Relaxed surfaces of RuSn2Ba3SrO10 (Cmmm)

Miller indices refer to the conventional cell with roughly a = 5.8 Å, b = 29.5 Å, c = 5.8 Å. A slab's termination, or an adsorbate's site, needn't be the most stable one. Unless it was free, the lattice is the bulk crystal's, which may come from another functional.

A (010) slab (6 Ba, 20 O, 2 Ru, 4 Sn and 2 Sr atoms, net moment 4.3 μB), relaxed in r2SCAN:
34
Lattice="5.7637 0 0 0 5.7642 0 0 0 28.2493" pbc="T T F"
O 0 0 7.961
Ba 2.882 0 8.009
O 2.882 2.882 7.961
Sr 0 2.882 8.296
Sn 0 0 9.996
O 1.424 1.458 10.023
O 4.339 1.458 10.023
Sn 2.882 2.882 9.996
O 1.424 4.306 10.023
O 4.339 4.306 10.023
O 0 0 12.105
Ba 2.882 0 12.146
O 2.882 2.882 12.105
Ba 0 2.882 12.163
Ru 0 0 14.125
O 1.443 1.439 14.125
O 4.32 1.439 14.125
Ru 2.882 2.882 14.125
O 1.443 4.325 14.125
O 4.32 4.325 14.125
O 0 0 16.144
Ba 2.882 0 16.103
Ba 0 2.882 16.086
O 2.882 2.882 16.144
O 1.424 1.458 18.227
O 4.339 1.458 18.227
O 1.424 4.306 18.227
O 4.339 4.306 18.227
Sn 0 0 18.253
Sn 2.882 2.882 18.253
Sr 0 2.882 19.953
Ba 2.882 0 20.24
O 0 0 20.289
O 2.882 2.882 20.289
